Relaxed point defects in Ti2Al3Co (Pmm2)

Each is one defect in a periodic cell, named by the atoms that it adds and removes. Nearby atoms may have rearranged, and its site needn't be the most stable one. Unless it was free, the lattice is the bulk crystal's, which may come from another functional.

One Ti vacancy (Al48Co16Ti31, net moment 3 μB), relaxed in r2SCAN:
95
Lattice="8.0006 0 0 0 8.0013 0 0 0 21.9352" pbc="T T T"
Ti 4 0 -0.002
Ti 4 4 -0.002
Co 2 0 1.456
Co 6 0 1.456
Co 0 2 1.477
Co 4 2 1.478
Co 2 4.001 1.456
Co 6 4.001 1.456
Co 0 6.001 1.476
Co 4 6.001 1.476
Al 0 0 2.89
Al 4 0 2.891
Al 2 2 2.87
Al 6.001 2 2.87
Al 0 4 2.89
Al 4 4.001 2.891
Al 2 6.001 2.87
Al 6 6.001 2.87
Ti 0 2 4.822
Ti 4 2 4.822
Ti 0 6.001 4.816
Ti 4 6.001 4.821
Ti 2 -0.001 4.965
Ti 6 -0.001 4.965
Ti 2 4.001 4.965
Ti 6 4.001 4.965
Al 1.997 2 6.899
Al 6.004 2 6.899
Al 0 4.002 6.894
Al 4 4.004 6.9
Al 2 6.001 6.893
Al 6.001 6.001 6.893
Al 0 8 6.894
Al 4 7.997 6.9
Al 0 2 8.945
Al 4 2 8.95
Al 0 6.001 8.942
Ti 1.992 4.009 8.963
Ti 6.009 4.009 8.963
Al 4 6.001 8.951
Ti 1.992 7.992 8.963
Ti 6.009 7.992 8.963
Al 0 0.024 10.978
Al 4 0.004 10.992
Al 2.008 2 10.979
Al 5.993 2 10.979
Al 0 3.977 10.978
Al 4 3.996 10.992
Al 2.025 6.001 10.993
Al 5.976 6.001 10.993
Ti 1.976 4.009 12.93
Ti 6.024 4.009 12.93
Ti 1.976 7.993 12.93
Ti 6.024 7.993 12.93
Ti 0 2 13.064
Ti 4 2 13.07
Ti 4 6.001 13.066
Al 1.99 2 15.042
Al 6.011 2 15.042
Al 0 4.012 15.011
Al 4 4.014 15.032
Al 1.99 6.001 14.999
Al 6.011 6.001 14.999
Al 0 7.99 15.011
Al 4 7.988 15.032
Ti 4 2 17.006
Ti 1.984 4.016 17.036
Ti 6.016 4.016 17.036
Ti 4 6.001 17.036
Ti 1.984 7.986 17.036
Ti 6.016 7.986 17.036
Ti 0 2 17.051
Ti 0 6.001 17.058
Al 0 0.002 19.046
Al 4 0.004 19.036
Al 0 3.999 19.046
Al 4 3.997 19.036
Al 2.006 2 19.056
Al 5.995 2 19.056
Al 2.004 6.001 19.065
Al 5.997 6.001 19.065
Co 2.003 0.003 20.466
Co 5.997 0.003 20.466
Co 0 2 20.469
Co 4 2 20.472
Co 2.003 3.997 20.466
Co 5.997 3.997 20.466
Co 0 6.001 20.472
Co 4 6.001 20.471
Ti 0 0.001 21.933
Al 2 2 21.932
Al 6.001 2 21.932
Ti 0 4 21.933
Al 2 6.001 21.931
Al 6.001 6.001 21.931

One Co vacancy (Al48Co15Ti32, net moment 2.7 μB), relaxed in r2SCAN:
95
Lattice="8.0006 0 0 0 8.0013 0 0 0 21.9352" pbc="T T T"
Al 2 1.98 0.033
Al 6 1.992 0.01
Ti 0 4.001 0.011
Ti 4.001 4.001 0.011
Al 2 6.021 0.035
Al 6 6.01 0.011
Ti 0.058 0 0.053
Ti 3.942 0 0.053
Co 6 0.001 1.471
Co 4.032 2.02 1.487
Co 7.968 2.02 1.487
Co 2 3.999 1.472
Co 6 4.001 1.467
Co 4.032 5.981 1.487
Co 7.968 5.981 1.487
Al 2 1.93 2.798
Al 2 6.069 2.799
Al 0.037 0 2.853
Al 3.964 0 2.853
Al 6 2.005 2.879
Al 4.004 4.001 2.895
Al 7.997 4.001 2.895
Al 6 5.997 2.88
Ti 0.034 1.972 4.777
Ti 3.967 1.972 4.777
Ti 0.034 6.029 4.777
Ti 3.966 6.029 4.777
Ti 2 4.001 4.939
Ti 6 4.001 4.914
Ti 2 -0.001 5.039
Ti 6 -0.001 4.951
Al 4.011 -0.001 6.885
Al 7.99 -0.001 6.885
Al 2 2.014 6.884
Al 6 2.007 6.862
Al 4.005 4 6.86
Al 7.996 4 6.86
Al 2 5.987 6.884
Al 6 5.993 6.862
Ti 2 0 8.924
Ti 6 -0.001 8.926
Al 4.005 2.005 8.93
Al 7.996 2.005 8.93
Ti 2 4 8.93
Ti 6 4 8.928
Al 4.004 5.996 8.931
Al 7.996 5.996 8.931
Al 2 2.002 10.971
Al 6 2.001 10.973
Al 0 4.001 10.976
Al 4 4.001 10.976
Al 2 6.002 10.979
Al 6 6.001 10.978
Al 0 7.999 10.974
Al 4 7.999 10.974
Ti 2 0.007 12.905
Ti 6 0.002 12.905
Ti 2 3.999 12.905
Ti 6 3.999 12.9
Ti 0 1.999 13.056
Ti 4 1.999 13.056
Ti 4.002 5.999 13.061
Ti 7.999 5.999 13.061
Al 0.001 0.002 15.03
Al 3.999 0.002 15.03
Al 2 1.999 15.031
Al 6 1.999 15.031
Al 0.001 4.001 15.03
Al 3.999 4.001 15.03
Al 2 5.999 15.027
Al 6 5.999 15.032
Ti 4.007 2.007 17.028
Ti 7.994 2.007 17.028
Ti 4.002 6.001 17.016
Ti 7.998 6.001 17.016
Ti 2 0 17.092
Ti 6 0.001 17.094
Ti 2 3.997 17.089
Ti 6 3.991 17.092
Al 4.01 0.002 19.066
Al 7.991 0.002 19.066
Al 2 2.005 19.078
Al 6 1.992 19.091
Al 0.002 4.004 19.063
Al 3.998 4.004 19.063
Al 2 5.993 19.075
Al 6 6.006 19.085
Co 2 7.997 20.445
Co 0.008 1.992 20.501
Co 3.992 1.992 20.501
Co 2 4.004 20.481
Co 6 4.004 20.477
Co 0.008 6.012 20.501
Co 3.992 6.012 20.501
Co 6 7.998 20.513

One Al vacancy (Al47Co16Ti32, net moment 1.1 μB), relaxed in r2SCAN:
95
Lattice="8.0006 0 0 0 8.0013 0 0 0 21.9352" pbc="T T T"
Ti 0 0 0.005
Ti 4 0 0.006
Al 2 2 0.005
Al 6 2 0.005
Ti 0 4.001 0.005
Ti 4 4.001 0.006
Al 2 6.001 0.006
Al 6 6.001 0.006
Co 2 0.001 1.461
Co 6.001 0.001 1.461
Co 0 2 1.484
Co 4 2 1.489
Co 2 4 1.461
Co 6.001 4 1.461
Co 0 6.001 1.488
Co 4 6.001 1.49
Al 0 0.003 2.902
Al 4 0.002 2.9
Al 1.997 2 2.881
Al 6.004 2 2.881
Al 0 3.997 2.902
Al 4 3.998 2.9
Al 1.998 6.001 2.88
Al 6.003 6.001 2.88
Ti 0 2 4.845
Ti 4 2 4.83
Ti 0 6.001 4.831
Ti 4 6.001 4.812
Ti 1.993 0.007 4.993
Ti 6.008 0.007 4.993
Ti 1.993 3.994 4.993
Ti 6.008 3.994 4.993
Al 0 0.012 6.945
Al 1.986 2 6.946
Al 6.015 2 6.946
Al 0 3.988 6.945
Al 4 4.002 6.896
Al 2 6.001 6.895
Al 6 6.001 6.895
Al 4 8 6.896
Al 4 2 8.931
Ti 2.053 4.054 8.943
Ti 5.947 4.054 8.943
Al 0 6.001 8.934
Al 4 6.001 8.93
Ti 2.053 7.948 8.943
Ti 5.947 7.948 8.943
Al 0 0.014 10.925
Al 1.981 2 10.915
Al 6.019 2 10.915
Al 0 3.987 10.925
Al 4 4.004 10.965
Al 2.003 6.001 10.974
Al 5.998 6.001 10.974
Al 4 7.998 10.965
Ti 1.998 0.013 12.871
Ti 6.003 0.013 12.871
Ti 1.998 3.988 12.871
Ti 6.003 3.988 12.871
Ti 0 2 13.023
Ti 4 2 13.045
Ti 0 6.001 13.048
Ti 4 6.001 13.066
Al 0 0.005 15.016
Al 4 0.001 15.022
Al 1.994 2 15.021
Al 6.007 2 15.021
Al 0 3.996 15.016
Al 4 4 15.022
Al 1.997 6.001 15.018
Al 6.003 6.001 15.018
Ti 0 2 17.019
Ti 4 2 17.016
Ti 0 6.001 17.002
Ti 4 6.001 17.003
Ti 2 0.003 17.08
Ti 6 0.003 17.08
Ti 2 3.998 17.08
Ti 6 3.998 17.08
Al 0 4.002 19.044
Al 4 4.002 19.045
Al 0 8 19.044
Al 4 8 19.045
Al 2.001 2 19.066
Al 6 2 19.066
Al 2.001 6.001 19.062
Al 5.999 6.001 19.062
Co 0 2 20.481
Co 4 2 20.482
Co 2 4.003 20.466
Co 6.001 4.003 20.466
Co 0 6.001 20.481
Co 4 6.001 20.483
Co 2 7.999 20.466
Co 6.001 7.999 20.466
